Relaxed structures from a DFT study of these cases:
- a C vacancy with N in place of Si beside it near the interface of SiO2 on the polar faces of 4H-SiC
- a C vacancy near the interface of SiO2 on the polar faces of 4H-SiC

They can include metastable forms and reference structures, such as a clean host or a free molecule. Learned potentials proposed many of the starting structures, and made any amorphous part.

A periodic cell (C90H8NO63Si119, charge -3), relaxed in r2SCAN:
281
Lattice="11.0972 0 0 -0.4268 11.089 0 -0.8096 0.6209 25.9901" pbc="T T T"
C 4.067 4.636 0.501
C 4.939 1.635 0.639
C 3.176 7.627 0.619
C 7.966 1.043 0.729
C 0.979 5.301 0.723
C 6.165 6.862 0.691
C 8.281 9.028 0.694
C 2.323 10.561 0.749
C 10.858 0.111 0.753
C 1.892 2.382 0.751
C 10.02 3.054 0.77
C 7.038 3.89 0.767
C 9.188 6.068 0.805
C 0.187 8.288 0.79
C 5.31 9.817 0.773
Si 3.63 2.896 1.249
Si 2.76 5.855 1.181
Si 5.746 5.128 1.306
Si 4.885 8.087 1.339
Si 1.898 8.819 1.347
Si 7.037 10.323 1.282
Si 1.468 0.663 1.387
Si 6.604 2.176 1.358
Si 0.612 3.578 1.388
Si 8.742 4.32 1.392
Si -0.22 6.585 1.438
Si 7.86 7.321 1.358
Si 9.991 9.5 1.383
Si 4.041 11.043 1.371
Si 9.638 1.365 1.495
C 2.757 5.847 3.112
C 6.602 2.151 3.226
C 3.626 2.9 3.155
C 0.621 3.609 3.248
C 8.742 4.36 3.248
C 5.734 5.111 3.188
C 7.882 7.319 3.228
C 4.887 8.07 3.205
C 1.908 8.806 3.218
C 7.04 10.313 3.184
C 4.041 11.036 3.232
C 1.476 0.669 3.252
C 9.612 1.386 3.315
C -0.216 6.572 3.281
C 10.006 9.521 3.252
Si 2.343 4.129 3.831
Si 4.455 6.34 3.835
Si 6.596 8.572 3.846
Si 6.175 0.432 3.883
Si 3.196 1.179 3.881
Si 0.218 1.896 3.929
Si 8.309 2.634 3.896
Si 5.316 3.383 3.866
Si 10.45 4.842 3.901
Si 7.443 5.591 3.865
Si 1.504 7.074 3.86
Si 9.588 7.805 3.896
Si 3.612 9.304 3.874
Si 0.628 10.029 3.889
Si 8.732 10.754 3.906
C 6.178 0.417 5.747
C 8.315 2.635 5.742
C 5.321 3.378 5.738
C 2.344 4.133 5.705
C 7.447 5.595 5.743
C 4.461 6.341 5.724
C 1.498 7.078 5.744
C 6.596 8.565 5.732
C 3.614 9.298 5.734
C 3.195 1.174 5.755
C 0.211 1.898 5.79
C 10.446 4.852 5.768
C 9.59 7.81 5.768
C 0.629 10.032 5.771
C 8.732 10.757 5.774
Si 1.506 0.677 6.417
Si 9.584 1.405 6.399
Si 6.591 2.134 6.439
Si 0.655 3.632 6.393
Si 8.729 4.351 6.391
Si 5.73 5.094 6.375
Si 2.767 5.837 6.392
Si -0.209 6.578 6.379
Si 7.866 7.326 6.37
Si 4.883 8.07 6.383
Si 1.925 8.806 6.404
Si 10.019 9.539 6.405
Si 7.012 10.289 6.406
Si 3.626 2.889 6.454
Si 4.049 11.035 6.461
C 6.705 2.15 8.212
C 3.531 2.977 8.237
C 5.732 5.101 8.246
C 7.869 7.334 8.241
C 4.02 10.907 8.243
C 1.497 0.673 8.293
C 9.603 1.377 8.267
C 0.623 3.628 8.266
C 8.73 4.379 8.264
C 2.765 5.872 8.286
C -0.21 6.587 8.251
C 4.91 8.047 8.273
C 1.892 8.805 8.289
C 10.017 9.537 8.284
C 7.022 10.279 8.284
Si 10.031 3.108 8.836
Si 6.961 3.79 8.817
Si 9.167 6.11 8.82
Si 7.831 0.954 8.878
Si 1.978 2.416 8.888
Si 4.027 4.552 8.881
Si 1.065 5.343 8.892
Si 6.162 6.812 8.875
Si 3.194 7.583 8.897
Si 0.208 8.305 8.891
Si 8.292 9.057 8.891
Si 5.277 9.833 8.886
Si 2.404 10.559 8.885
Si -0.637 11.277 8.894
C 10.055 3.095 10.713
C 6.963 3.831 10.695
C 9.162 6.117 10.679
C 7.851 0.93 10.826
C 1.938 2.403 10.831
C 4.049 4.586 10.827
C 1.058 5.343 10.818
C 6.168 6.836 10.789
C 3.2 7.569 10.823
C 0.202 8.303 10.794
C 8.299 9.049 10.799
C 5.306 9.817 10.827
C 2.349 10.55 10.807
C -0.667 11.278 10.802
Si 8.718 4.342 11.09
N 4.878 1.656 11.184
Si 1.482 0.681 11.396
Si 9.571 1.429 11.431
Si 6.557 2.152 11.437
Si 0.622 3.614 11.436
Si 5.769 5.09 11.377
Si 2.778 5.832 11.437
Si -0.251 6.562 11.385
Si 7.883 7.303 11.378
Si 4.903 8.082 11.445
Si 1.915 8.817 11.405
Si 10.017 9.548 11.387
Si 7.016 10.289 11.423
Si 3.635 2.873 11.487
Si 4.035 11.05 11.468
C 8.739 4.341 12.825
C 1.48 0.681 13.277
C 5.817 5.084 13.283
C -0.281 6.537 13.301
C 7.904 7.276 13.291
C 1.883 8.8 13.299
C 10.019 9.562 13.273
C 7.024 10.282 13.335
C 9.587 1.456 13.436
C 6.632 2.181 13.41
C 0.569 3.63 13.416
C 2.785 5.86 13.364
C 4.92 8.058 13.415
C 4.02 10.974 13.424
C 3.579 2.931 13.492
Si 10.199 4.795 13.843
Si 7.639 5.441 13.796
Si 9.6 7.817 13.844
Si 8.357 2.881 13.882
Si 4.553 6.302 13.916
Si 1.426 7.075 13.888
Si 0.622 10.048 13.882
Si 8.73 10.785 13.924
Si 6.171 0.431 13.962
Si 3.17 1.153 13.968
Si 0.225 1.878 13.984
Si 5.35 3.412 13.968
Si 2.253 4.195 14.04
Si 6.662 8.531 13.958
Si 3.561 9.224 14.028
C 8.732 4.417 15.151
H 1.27 7.148 15.339
O 9.542 7.95 15.488
O 0.672 10.208 15.545
O 6.068 0.418 15.595
O 2.96 1.031 15.614
O 5.514 3.627 15.618
O 4.77 6.171 15.568
O 6.987 8.568 15.609
O 8.737 10.529 15.572
O 0.42 1.66 15.668
O 1.994 4.487 15.677
O 3.329 8.946 15.666
Si 8.488 9.014 16.118
Si 1.529 0.548 16.212
H 8.719 4.465 16.237
Si 5.181 4.922 16.517
Si 6.215 0.753 17.139
H 10.39 1.724 17.056
Si 2.402 5.137 17.098
O 2.438 6.754 17.134
Si 3.079 8.247 17.107
O 7.433 1.797 17.332
O 3.885 4.581 17.437
O 4.878 1.463 17.748
O 6.27 5.294 17.661
O 8.751 8.968 17.698
O 4.54 8.18 17.8
O 1.22 11.508 17.827
O 10.016 1.548 17.936
O 6.072 10.425 17.897
O 2.101 9.106 18.084
O 1.504 4.588 18.338
Si 8.607 2.159 18.376
O 8.721 3.78 18.534
Si 5.572 9.074 18.64
O 8.947 6.491 18.709
Si 8.388 8.002 18.93
Si 1.482 10.335 18.932
Si 4.556 2.221 19.142
O 6.777 8.078 19.058
Si 5.875 5.047 19.247
O 2.992 2.602 19.296
O 5.486 3.49 19.424
Si 8.694 5.086 19.488
Si 1.884 3.712 19.655
H 4.828 5.939 19.736
O 0.07 10.024 19.652
O 8.174 1.452 19.772
O 4.844 9.55 19.993
O 7.219 5.24 20.138
O 0.524 3.01 20.198
O 2.504 10.685 20.17
O 4.976 1.167 20.288
O 9.047 8.601 20.268
O 9.794 4.881 20.651
Si 4.058 10.772 20.674
Si -1.001 9.698 20.816
O 2.437 4.654 20.885
Si 8.671 1.172 21.277
Si -0.518 3.615 21.297
O 9.261 10.994 21.311
O 9.521 2.485 21.722
O 1.053 6.701 21.749
O -0.229 9.024 22.069
O 7.347 0.939 22.197
Si 1.658 5.255 22.184
O 4.521 10.68 22.223
O 0.413 4.225 22.495
Si 0.199 7.638 22.763
Si 5.624 11.535 23.074
O 9.969 6.795 23.195
O 2.538 5.519 23.509
O 5.222 1.587 23.821
O 1.156 7.921 24.036
O 8.85 4.457 24.082
O 4.099 3.704 24.209
O 9.77 2.031 24.305
O 5.079 5.997 24.296
O 3.941 8.187 24.259
O 6.674 8.257 24.266
O 2.383 10.116 24.319
O 8.711 10.383 24.32
O 6.17 10.658 24.294
O 0.006 11.245 24.319
O 2.633 1.578 24.351
Si 9.594 5.878 24.475
Si 3.683 5.179 24.624
Si 4.077 2.212 24.761
Si 5.324 7.516 24.827
Si 2.45 8.566 24.776
Si 7.322 9.675 24.844
Si 1.504 11.321 24.909
Si 9.64 11.628 24.892
Si 8.806 3.123 25.048
O 7.452 2.144 25.309
O -0.085 5.681 25.273
O 8.542 6.762 25.338
H 1.003 3.014 25.646
H 6.26 4.497 25.664
H -0.647 8.863 25.686
H 4.467 10.45 25.672

A periodic cell (C90H8NO63Si119, charge -2, net moment 1 μB), relaxed in r2SCAN:
281
Lattice="11.0972 0 0 -0.4268 11.089 0 -0.8096 0.6209 25.9901" pbc="T T T"
C 4.068 4.636 0.497
C 4.939 1.634 0.635
C 3.177 7.626 0.617
C 10.857 0.109 0.749
C 7.967 1.041 0.724
C 1.892 2.381 0.747
C 0.979 5.3 0.72
C 6.166 6.862 0.688
C 8.282 9.027 0.692
C 2.324 10.559 0.745
C 10.02 3.052 0.77
C 7.04 3.889 0.764
C 9.189 6.067 0.803
C 0.188 8.287 0.789
C 5.31 9.815 0.77
Si 3.631 2.896 1.236
Si 2.76 5.854 1.172
Si 6.604 2.175 1.347
Si 5.747 5.129 1.295
Si 4.886 8.085 1.331
Si 1.899 8.818 1.34
Si 7.038 10.321 1.273
Si 1.466 0.661 1.377
Si 0.612 3.577 1.38
Si 8.743 4.319 1.385
Si -0.219 6.584 1.433
Si 7.86 7.32 1.352
Si 9.99 9.498 1.376
Si 4.041 11.041 1.361
Si 9.639 1.363 1.488
C 3.627 2.898 3.149
C 2.758 5.845 3.112
C 1.475 0.667 3.247
C 6.603 2.15 3.22
C 0.623 3.607 3.248
C 8.743 4.359 3.247
C 5.736 5.112 3.183
C 7.882 7.319 3.226
C 4.887 8.069 3.202
C 1.909 8.804 3.216
C 10.006 9.52 3.25
C 7.04 10.312 3.182
C 4.041 11.034 3.226
C 9.611 1.385 3.313
C -0.215 6.571 3.28
Si 5.32 3.385 3.845
Si 2.346 4.126 3.816
Si 4.457 6.341 3.826
Si 6.596 8.573 3.84
Si 6.174 0.431 3.873
Si 3.193 1.174 3.861
Si 0.217 1.894 3.921
Si 8.309 2.633 3.888
Si 10.451 4.842 3.894
Si 7.446 5.592 3.857
Si 1.504 7.073 3.853
Si 9.588 7.804 3.89
Si 3.613 9.303 3.865
Si 0.627 10.026 3.882
Si 8.731 10.752 3.9
C 6.173 0.421 5.744
C 3.19 1.17 5.743
C 8.313 2.636 5.74
C 5.324 3.383 5.725
C 2.347 4.13 5.708
C 7.45 5.596 5.742
C 4.463 6.343 5.722
C 1.5 7.074 5.743
C 6.596 8.567 5.731
C 3.612 9.299 5.732
C 0.208 1.896 5.787
C 10.45 4.85 5.766
C 9.591 7.808 5.766
C 0.628 10.03 5.769
C 8.729 10.757 5.773
Si 1.497 0.672 6.407
Si 9.579 1.403 6.394
Si 6.59 2.139 6.423
Si 3.632 2.882 6.379
Si 0.652 3.626 6.383
Si 8.732 4.352 6.384
Si 5.735 5.102 6.366
Si 2.772 5.839 6.383
Si -0.208 6.577 6.376
Si 7.867 7.329 6.366
Si 4.884 8.075 6.378
Si 1.924 8.803 6.398
Si 10.016 9.537 6.401
Si 7.009 10.291 6.402
Si 4.044 11.033 6.444
C 6.678 2.173 8.207
C 3.504 3.002 8.203
C 5.742 5.114 8.245
C 7.87 7.339 8.24
C 3.999 10.931 8.238
C 1.483 0.663 8.291
C 9.588 1.384 8.264
C 0.646 3.625 8.263
C 8.743 4.38 8.26
C 2.77 5.851 8.283
C -0.206 6.584 8.25
C 4.903 8.06 8.271
C 1.893 8.793 8.286
C 10.012 9.536 8.283
C 7.012 10.289 8.283
Si 10.035 3.106 8.841
Si 6.975 3.808 8.822
Si 9.169 6.115 8.823
Si 7.815 0.961 8.885
Si 1.943 2.381 8.915
Si 4.061 4.59 8.908
Si 1.065 5.343 8.901
Si 6.167 6.831 8.88
Si 3.196 7.58 8.904
Si 0.204 8.303 8.895
Si 8.287 9.063 8.894
Si 5.27 9.848 8.893
Si 2.389 10.546 8.891
Si -0.656 11.272 8.899
C 10.058 3.096 10.714
C 6.966 3.836 10.696
C 9.162 6.12 10.68
C 7.844 0.937 10.826
C 1.942 2.399 10.836
C 4.055 4.582 10.832
C 1.06 5.342 10.821
C 6.167 6.841 10.79
C 3.2 7.567 10.824
C 0.2 8.303 10.795
C 8.295 9.054 10.799
C 5.301 9.824 10.828
C 2.346 10.548 10.808
C -0.672 11.28 10.803
Si 8.722 4.346 11.097
N 4.873 1.663 11.179
Si 1.477 0.674 11.407
Si 9.568 1.431 11.44
Si 0.621 3.616 11.447
Si 5.778 5.096 11.389
Si 2.777 5.835 11.448
Si -0.252 6.564 11.392
Si 7.884 7.307 11.384
Si 1.912 8.815 11.413
Si 10.014 9.549 11.393
Si 7.013 10.293 11.429
Si 6.556 2.158 11.451
Si 3.635 2.874 11.518
Si 4.902 8.087 11.453
Si 4.03 11.052 11.481
C 8.74 4.342 12.829
C 1.479 0.681 13.279
C 5.818 5.086 13.286
C -0.28 6.538 13.304
C 7.904 7.278 13.293
C 1.882 8.801 13.3
C 10.018 9.563 13.274
C 7.022 10.285 13.336
C 9.585 1.458 13.437
C 6.63 2.185 13.414
C 0.57 3.629 13.417
C 2.786 5.861 13.366
C 4.92 8.061 13.415
C 4.018 10.977 13.427
C 3.578 2.934 13.499
Si 10.2 4.797 13.85
Si 7.641 5.444 13.802
Si 8.357 2.883 13.89
Si 4.555 6.306 13.923
Si 1.426 7.077 13.893
Si 9.6 7.819 13.85
Si 0.621 10.048 13.889
Si 8.729 10.785 13.93
Si 6.17 0.433 13.971
Si 3.168 1.152 13.978
Si 0.224 1.878 13.991
Si 5.352 3.416 13.979
Si 6.662 8.534 13.963
Si 3.56 9.225 14.036
Si 2.25 4.199 14.051
C 8.733 4.418 15.155
H 1.271 7.147 15.343
O 9.541 7.952 15.49
O 0.671 10.211 15.547
O 6.063 0.421 15.599
O 2.956 1.033 15.618
O 5.515 3.634 15.622
O 4.773 6.174 15.569
O 6.987 8.57 15.609
O 8.736 10.529 15.573
O 0.42 1.662 15.667
O 1.986 4.493 15.678
O 3.326 8.945 15.666
Si 8.487 9.015 16.128
Si 1.526 0.549 16.222
H 8.719 4.466 16.241
Si 5.179 4.927 16.527
Si 6.216 0.752 17.148
H 10.387 1.736 17.069
Si 2.396 5.141 17.105
O 2.434 6.757 17.131
Si 3.079 8.25 17.115
O 7.435 1.797 17.329
O 3.879 4.582 17.434
O 6.268 5.3 17.667
O 8.749 8.968 17.704
O 4.878 1.46 17.753
O 4.541 8.181 17.798
O 1.216 11.511 17.833
O 10.012 1.546 17.943
O 6.076 10.421 17.895
O 2.1 9.113 18.084
O 1.498 4.587 18.34
Si 8.603 2.161 18.38
O 8.719 3.783 18.529
Si 5.572 9.073 18.644
O 8.945 6.492 18.708
Si 8.387 8.001 18.937
Si 1.479 10.337 18.94
Si 4.555 2.221 19.147
O 6.776 8.076 19.062
O 2.992 2.604 19.293
Si 5.876 5.048 19.256
O 5.487 3.49 19.421
Si 8.696 5.087 19.489
Si 1.882 3.71 19.658
H 4.828 5.939 19.744
O 0.066 10.023 19.652
O 8.166 1.456 19.774
O 4.839 9.553 19.991
O 7.221 5.239 20.143
O 0.525 3.005 20.201
O 2.5 10.687 20.176
O 4.972 1.169 20.295
O 9.046 8.6 20.275
O 9.798 4.88 20.648
Si 4.055 10.773 20.677
Si 10.093 9.699 20.818
O 2.436 4.655 20.884
Si 8.669 1.174 21.278
Si -0.518 3.614 21.298
O 9.258 10.996 21.31
O 9.519 2.486 21.724
O 1.053 6.704 21.747
O -0.229 9.029 22.072
O 7.348 0.938 22.201
Si 1.656 5.257 22.181
O 4.52 10.676 22.226
O 0.411 4.228 22.497
Si 0.198 7.641 22.759
Si 5.624 11.532 23.071
O 9.968 6.798 23.194
O 2.536 5.523 23.507
O 5.224 1.585 23.822
O 1.151 7.92 24.038
O 8.847 4.458 24.083
O 4.098 3.704 24.207
O 9.773 2.032 24.305
O 5.083 5.993 24.296
O 3.941 8.183 24.257
O 6.678 8.254 24.264
O 2.387 10.115 24.319
O 8.711 10.38 24.318
O 6.169 10.657 24.297
O 0.006 11.24 24.317
O 2.63 1.579 24.35
Si 9.594 5.878 24.47
Si 3.684 5.18 24.614
Si 4.076 2.211 24.752
Si 5.326 7.515 24.819
Si 2.449 8.564 24.768
Si 7.322 9.673 24.837
Si 1.504 11.319 24.901
Si 9.64 11.627 24.885
Si 8.807 3.122 25.042
O 7.454 2.141 25.309
O -0.086 5.677 25.273
O 8.545 6.763 25.339
H 1.001 3.013 25.642
H 6.262 4.498 25.66
H -0.646 8.861 25.685
H 4.469 10.447 25.668

A periodic cell (C90H8NO63Si119, net moment 1 μB), relaxed in HSE06:
281
Lattice="11.0972 0 0 -0.4268 11.089 0 -0.8096 0.6209 25.9901" pbc="T T T"
C 4.058 4.639 0.509
C 3.167 7.63 0.635
C 7.965 1.053 0.744
C 4.936 1.639 0.659
C 0.969 5.305 0.73
C 6.154 6.868 0.711
C 8.273 9.038 0.711
C 10.851 0.12 0.779
C 1.888 2.386 0.771
C 10.015 3.057 0.802
C 7.033 3.896 0.788
C 9.185 6.073 0.813
C 0.183 8.296 0.814
C 5.306 9.823 0.791
C 2.319 10.567 0.772
Si 3.629 2.903 1.242
Si 2.751 5.856 1.178
Si 5.735 5.134 1.3
Si 4.875 8.092 1.339
Si 7.034 10.333 1.283
Si 1.461 0.667 1.393
Si 6.598 2.181 1.362
Si 0.609 3.584 1.395
Si 8.738 4.325 1.4
Si -0.225 6.591 1.443
Si 7.854 7.327 1.355
Si 1.896 8.825 1.354
Si 9.982 9.506 1.387
Si 4.036 11.049 1.373
Si 9.634 1.371 1.511
C 2.751 5.848 3.128
C 6.595 2.156 3.246
C 3.623 2.903 3.169
C 5.728 5.116 3.2
C 7.877 7.325 3.236
C 4.878 8.079 3.221
C 1.907 8.811 3.24
C 7.035 10.319 3.2
C 1.471 0.673 3.27
C 9.603 1.394 3.344
C 0.623 3.614 3.27
C 8.737 4.361 3.271
C -0.22 6.578 3.294
C 10.001 9.526 3.266
C 4.037 11.042 3.251
Si 5.311 3.391 3.849
Si 2.345 4.13 3.827
Si 4.448 6.348 3.823
Si 6.593 8.576 3.838
Si 6.172 0.436 3.87
Si 3.187 1.184 3.864
Si 0.213 1.901 3.926
Si 8.297 2.637 3.899
Si 10.449 4.85 3.893
Si 7.439 5.601 3.855
Si 1.499 7.077 3.855
Si 9.583 7.809 3.893
Si 3.608 9.314 3.872
Si 0.62 10.031 3.886
Si 8.728 10.755 3.905
C 5.315 3.384 5.75
C 2.349 4.129 5.738
C 7.445 5.601 5.743
C 4.453 6.353 5.722
C 1.497 7.078 5.749
C 6.593 8.569 5.735
C 6.171 0.423 5.763
C 3.186 1.178 5.765
C 0.205 1.903 5.796
C 8.293 2.635 5.78
C 10.451 4.855 5.766
C 9.587 7.812 5.774
C 3.61 9.312 5.765
C 0.623 10.034 5.779
C 8.727 10.76 5.782
Si 5.728 5.122 6.348
Si 1.484 0.673 6.407
Si 9.583 1.402 6.384
Si 6.581 2.141 6.396
Si 3.617 2.896 6.395
Si 0.645 3.634 6.381
Si 8.737 4.368 6.363
Si 2.767 5.849 6.382
Si -0.212 6.583 6.372
Si 7.867 7.331 6.365
Si 4.887 8.073 6.371
Si 1.91 8.803 6.391
Si 10.012 9.537 6.403
Si 7.018 10.28 6.395
Si 4.039 11.034 6.399
C 9.584 1.401 8.249
C 8.747 4.364 8.229
C 5.722 5.126 8.22
C -0.207 6.587 8.247
C 7.866 7.335 8.242
C 1.481 0.676 8.294
C 6.566 2.129 8.305
C 3.618 2.888 8.295
C 0.65 3.635 8.257
C 2.766 5.847 8.279
C 4.891 8.072 8.266
C 1.91 8.801 8.279
C 10.013 9.542 8.286
C 7.017 10.284 8.278
C 4.037 11.031 8.297
Si 10.045 3.113 8.846
Si 7.003 3.88 8.796
Si 9.168 6.116 8.828
Si 7.884 0.923 8.91
Si 1.91 2.407 8.928
Si 4.044 4.612 8.91
Si 1.06 5.352 8.909
Si 6.166 6.835 8.889
Si 3.194 7.571 8.914
Si 0.201 8.307 8.901
Si 8.297 9.052 8.905
Si 5.314 9.794 8.916
Si 2.331 10.526 8.918
Si -0.664 11.275 8.911
Si 4.861 1.652 8.988
C 7.046 4.069 10.588
C 10.068 3.105 10.709
C 9.184 6.128 10.68
C 8.029 0.804 10.767
N 4.663 1.592 10.773
C 1.903 2.417 10.831
C 4.054 4.58 10.817
C 1.065 5.349 10.816
C 6.16 6.845 10.789
C 3.2 7.565 10.818
C 0.198 8.303 10.788
C 8.295 9.041 10.8
C 5.302 9.821 10.818
C 2.325 10.515 10.803
C -0.66 11.281 10.802
Si 8.764 4.36 11.111
Si 1.478 0.677 11.405
Si 5.766 5.093 11.408
Si 2.78 5.833 11.447
Si -0.241 6.572 11.392
Si 7.887 7.293 11.387
Si 1.899 8.798 11.414
Si 10.014 9.549 11.394
Si 4.011 11.042 11.444
Si 9.607 1.452 11.479
Si 3.617 2.863 11.464
Si 0.616 3.63 11.456
Si 4.899 8.083 11.46
Si 7.012 10.279 11.456
C 8.735 4.314 12.837
C 1.49 0.679 13.262
C 5.83 5.075 13.289
C 2.8 5.859 13.35
C -0.273 6.534 13.287
C 7.911 7.263 13.28
C 1.887 8.799 13.287
C 10.025 9.559 13.263
C 7.03 10.275 13.335
C 9.605 1.456 13.444
C 3.612 2.907 13.429
C 0.581 3.631 13.409
C 4.927 8.064 13.397
C 4.036 11.007 13.37
C 6.675 2.17 13.798
Si 10.212 4.799 13.842
Si 7.655 5.434 13.804
Si 9.607 7.814 13.842
Si 8.4 2.88 13.948
Si 4.563 6.31 13.924
Si 1.433 7.072 13.883
Si 0.627 10.049 13.88
Si 8.741 10.774 13.934
Si 6.178 0.388 14.016
Si 3.174 1.149 13.954
Si 0.245 1.876 13.993
Si 5.343 3.431 14.016
Si 2.27 4.195 14.029
Si 6.675 8.519 13.957
Si 3.563 9.225 14.02
C 8.776 4.446 15.153
H 1.272 7.138 15.328
O 9.55 7.939 15.473
O 0.679 10.22 15.524
O 2.964 1.031 15.583
O 5.411 3.688 15.644
O 4.787 6.22 15.558
O 6.998 8.543 15.585
O 3.329 8.953 15.64
O 8.739 10.5 15.563
O 5.58 11.354 15.631
O 0.444 1.666 15.652
O 2.044 4.48 15.652
Si 8.489 8.988 16.124
Si 1.54 0.549 16.214
H 8.777 4.51 16.237
Si 5.154 4.991 16.557
H 10.391 1.76 17.079
Si 2.377 5.163 17.096
O 2.39 6.78 17.075
Si 3.066 8.26 17.1
Si 6.2 0.687 17.165
O 7.429 1.727 17.297
O 3.863 4.675 17.471
O 4.871 1.424 17.74
O 6.258 5.326 17.68
O 8.724 8.919 17.694
O 4.519 8.177 17.795
O 1.22 11.506 17.816
O 9.996 1.535 17.93
O 6.07 10.384 17.943
O 2.086 9.122 18.055
O 1.474 4.587 18.309
Si 8.579 2.135 18.36
O 8.677 3.758 18.482
O 8.923 6.455 18.7
Si 5.552 9.038 18.677
Si 8.368 7.96 18.939
Si 1.467 10.331 18.933
Si 4.547 2.201 19.127
O 6.759 8.045 19.081
O 2.993 2.616 19.249
Si 5.869 5.026 19.267
O 5.491 3.463 19.376
Si 8.68 5.043 19.47
Si 1.879 3.71 19.629
O 0.055 10.016 19.64
O 8.158 1.45 19.765
H 4.825 5.902 19.786
O 4.809 9.517 20.016
O 7.219 5.194 20.147
O 0.539 2.985 20.175
O 2.486 10.671 20.167
O 4.947 1.15 20.277
O 9.052 8.563 20.256
O 9.79 4.819 20.613
Si 4.036 10.758 20.677
Si 10.084 9.673 20.802
O 2.426 4.658 20.854
Si 8.665 1.15 21.262
Si -0.509 3.574 21.273
O 9.226 10.954 21.291
O 9.548 2.436 21.718
O 1.053 6.691 21.759
O -0.237 9.009 22.06
O 7.343 0.933 22.195
Si 1.652 5.237 22.162
O 4.507 10.689 22.225
O 0.413 4.204 22.468
Si 0.199 7.633 22.759
Si 5.621 11.532 23.062
O 9.977 6.791 23.22
O 2.534 5.483 23.498
O 5.228 1.575 23.842
O 1.152 7.921 24.041
O 8.833 4.466 24.127
O 4.128 3.705 24.244
O 9.756 2.039 24.337
O 5.07 6.004 24.321
O 3.934 8.195 24.286
O 6.675 8.254 24.304
O 2.375 10.123 24.35
O 6.167 10.658 24.293
O 2.632 1.589 24.384
O 8.712 10.386 24.358
O 0 11.261 24.353
Si 9.593 5.881 24.49
Si 3.677 5.178 24.61
Si 4.085 2.208 24.764
Si 5.315 7.523 24.835
Si 2.438 8.569 24.776
Si 7.314 9.683 24.847
Si 1.5 11.331 24.921
Si 9.632 11.638 24.907
Si 8.797 3.128 25.07
O -0.096 5.673 25.309
O 7.448 2.149 25.359
O 8.556 6.768 25.372
H 0.997 3.014 25.667
H 6.253 4.503 25.684
H -0.645 8.874 25.71
H 4.467 10.458 25.689
